Relaxed structures: P63/mmc Ru(0001) on Pnma Pt2Ge3(100)

7 cells of Ru(0001) on 2 of Pt2Ge3(100), with [1-540] along [010]; the film is strained by +0.3% and −3.8% in the plane and +1.0% along its normal. The learned potential PET-MAD placed the film on the substrate, for up to three pairs of terminations. DFT then relaxed up to 6 Å on each side of the interface, with the rest of the substrate held and the rest of the film rigid, and the same atoms of each slab alone.

The interface (Ge24Pt16Ru42), relaxed in r2SCAN+rVV10:
82
Lattice="-6.8681 0 0 -3.4341 -6.2045 0 0 0 40.96" pbc="T T F"
Pt -6.008 -4.299 6.655
Pt -2.574 -4.299 6.655
Ge -6.009 -2.01 7.309
Ge -2.575 -2.01 7.309
Ge -7.725 -5.22 8.011
Ge -4.291 -5.22 8.011
Pt -4.292 -1.295 8.981
Pt -0.858 -1.295 8.981
Ge -7.726 -3.652 9.957
Ge -4.292 -3.652 9.957
Ge -6.007 -0.4 10.648
Ge -2.573 -0.4 10.648
Pt -6.01 -4.319 11.676
Pt -2.576 -4.319 11.676
Pt -7.727 -1.886 11.896
Pt -4.293 -1.886 11.896
Ge -7.727 -5.824 12.943
Ge -4.293 -5.824 12.943
Ge -6.01 -2.555 13.622
Ge -2.576 -2.555 13.622
Pt -9.444 -4.912 14.576
Pt -6.01 -4.912 14.576
Ge -6.01 -0.985 15.577
Ge -2.576 -0.985 15.577
Ge -7.727 -4.088 16.181
Ge -4.293 -4.088 16.181
Pt -7.717 -1.806 17.172
Pt -4.28 -1.798 17.164
Ge -4.262 -5.644 18.138
Ge -7.726 -5.621 18.157
Ge -5.982 -2.776 18.815
Ge -2.537 -2.664 18.866
Pt -5.964 -4.984 19.879
Pt -9.452 -4.878 19.905
Pt -4.313 -1.238 19.965
Pt -0.719 -1.243 20.022
Ge -4.313 -3.582 21.346
Ge -7.721 -3.484 21.291
Ge -2.575 -0.617 21.66
Ge -5.871 -0.364 21.695
Ru -2.778 -4.702 23.609
Ru -5.24 -5.551 23.687
Ru -7.199 -3.798 23.686
Ru -4.748 -2.945 23.69
Ru -2.283 -2.053 23.667
Ru -4.255 -0.282 23.682
Ru -6.722 -1.175 23.765
Ru -3.74 -5.881 25.771
Ru -8.152 -5.016 25.765
Ru -5.705 -4.114 25.797
Ru -3.247 -3.238 25.78
Ru -7.676 -2.372 25.816
Ru -5.211 -1.472 25.794
Ru -2.751 -0.58 25.769
Ru -5.221 -5.591 27.919
Ru -2.767 -4.702 27.914
Ru -7.183 -3.825 27.923
Ru -4.73 -2.932 27.924
Ru -2.283 -2.044 27.923
Ru -6.696 -1.159 27.923
Ru -4.238 -0.27 27.913
Ru -3.731 -5.899 30.086
Ru -8.146 -5.012 30.086
Ru -5.693 -4.126 30.086
Ru -3.24 -3.24 30.086
Ru -7.655 -2.353 30.086
Ru -5.202 -1.467 30.086
Ru -2.749 -0.58 30.086
Ru -5.217 -5.595 32.25
Ru -2.764 -4.709 32.25
Ru -7.18 -3.823 32.25
Ru -4.727 -2.936 32.25
Ru -2.274 -2.05 32.25
Ru -6.689 -1.163 32.25
Ru -4.236 -0.277 32.25
Ru -3.724 -5.907 34.328
Ru -8.14 -5.021 34.328
Ru -5.687 -4.135 34.328
Ru -3.234 -3.248 34.328
Ru -7.649 -2.362 34.328
Ru -5.196 -1.476 34.328
Ru -2.743 -0.589 34.328

The strained slab of P63/mmc Ru(0001) alone (Ru42), relaxed in r2SCAN+rVV10:
42
Lattice="-6.8681 0 0 -3.4341 -6.2045 0 0 0 24" pbc="T T F"
Ru -5.161 -5.492 6.694
Ru -2.708 -4.606 6.694
Ru -7.123 -3.72 6.694
Ru -4.67 -2.833 6.694
Ru -2.217 -1.947 6.694
Ru -6.632 -1.06 6.694
Ru -4.179 -0.174 6.694
Ru -3.671 -5.799 8.759
Ru -8.086 -4.913 8.759
Ru -5.633 -4.027 8.759
Ru -3.18 -3.14 8.759
Ru -7.595 -2.254 8.759
Ru -5.142 -1.367 8.759
Ru -2.689 -0.481 8.759
Ru -5.159 -5.496 10.904
Ru -2.706 -4.61 10.904
Ru -7.121 -3.723 10.904
Ru -4.668 -2.837 10.904
Ru -2.215 -1.95 10.904
Ru -6.631 -1.064 10.904
Ru -4.178 -0.178 10.904
Ru -3.671 -5.801 13.068
Ru -8.086 -4.914 13.068
Ru -5.633 -4.028 13.068
Ru -3.181 -3.141 13.068
Ru -7.596 -2.255 13.068
Ru -5.143 -1.369 13.068
Ru -2.69 -0.482 13.068
Ru -5.158 -5.497 15.231
Ru -2.705 -4.611 15.231
Ru -7.12 -3.724 15.231
Ru -4.667 -2.838 15.231
Ru -2.214 -1.952 15.231
Ru -6.63 -1.065 15.231
Ru -4.177 -0.179 15.231
Ru -3.665 -5.809 17.31
Ru -8.08 -4.923 17.31
Ru -5.627 -4.037 17.31
Ru -3.175 -3.15 17.31
Ru -7.59 -2.264 17.31
Ru -5.137 -1.377 17.31
Ru -2.684 -0.491 17.31

The interface (Ge24Pt16Ru42), relaxed in r2SCAN+rVV10:
82
Lattice="-6.8681 0 0 -3.4341 -6.2045 0 0 0 40.96" pbc="T T F"
Ge -7.721 -5.71 6.68
Ge -4.287 -5.71 6.68
Ge -6.005 -2.685 7.34
Ge -2.571 -2.685 7.34
Pt -9.438 -5.028 8.435
Pt -6.004 -5.028 8.435
Pt -4.287 -1.252 8.561
Pt -0.853 -1.252 8.561
Ge -7.723 -3.507 9.623
Ge -4.289 -3.507 9.623
Ge -6.004 -0.559 10.322
Ge -2.57 -0.559 10.322
Pt -6.01 -4.398 11.309
Pt -2.576 -4.398 11.309
Ge -6.01 -2.117 12.292
Ge -2.576 -2.117 12.292
Ge -7.727 -5.219 12.896
Ge -4.293 -5.219 12.896
Pt -4.293 -1.293 13.896
Pt -0.858 -1.293 13.896
Ge -7.727 -3.65 14.851
Ge -4.293 -3.65 14.851
Ge -6.01 -0.381 15.53
Ge -2.576 -0.381 15.53
Pt -6.01 -4.319 16.577
Pt -2.576 -4.319 16.577
Pt -7.706 -1.89 16.764
Pt -4.32 -1.855 16.785
Ge -4.266 -5.816 17.826
Ge -7.75 -5.785 17.932
Ge -2.565 -2.669 18.443
Ge -5.997 -2.586 18.508
Pt -5.921 -4.914 19.478
Pt -9.536 -4.982 19.583
Ge -2.491 -1.017 20.18
Ge -6.301 -1.097 20.481
Pt -8.008 -2.604 21.368
Ge -7.56 -5.135 21.512
Ge -4.329 -4.282 21.456
Pt -4.273 -1.713 21.558
Ru -3.414 -5.662 23.624
Ru -5.846 -4.818 23.61
Ru -6.355 -2.122 23.597
Ru -1.927 -1.274 23.637
Ru -8.303 -3.895 23.689
Ru -3.884 -3.054 23.725
Ru -4.38 -0.319 23.72
Ru -4.368 -4.513 25.749
Ru -6.806 -3.599 25.728
Ru -7.303 -0.945 25.703
Ru -2.889 -0.046 25.746
Ru -8.794 -5.384 25.77
Ru -2.4 -2.706 25.759
Ru -4.861 -1.834 25.762
Ru -3.398 -5.686 27.89
Ru -5.849 -4.791 27.884
Ru -8.298 -3.904 27.878
Ru -3.886 -3.022 27.891
Ru -6.344 -2.127 27.882
Ru -1.917 -1.24 27.884
Ru -4.372 -0.363 27.89
Ru -8.775 -5.379 30.053
Ru -4.36 -4.493 30.053
Ru -6.813 -3.606 30.053
Ru -2.398 -2.72 30.053
Ru -4.851 -1.834 30.053
Ru -7.303 -0.947 30.053
Ru -2.888 -0.061 30.053
Ru -3.394 -5.682 32.216
Ru -5.847 -4.796 32.216
Ru -8.3 -3.91 32.216
Ru -3.884 -3.023 32.216
Ru -6.337 -2.137 32.216
Ru -1.922 -1.251 32.216
Ru -4.375 -0.364 32.216
Ru -8.769 -5.37 34.295
Ru -4.354 -4.484 34.295
Ru -6.807 -3.598 34.295
Ru -2.392 -2.711 34.295
Ru -4.844 -1.825 34.295
Ru -7.297 -0.939 34.295
Ru -2.882 -0.052 34.295
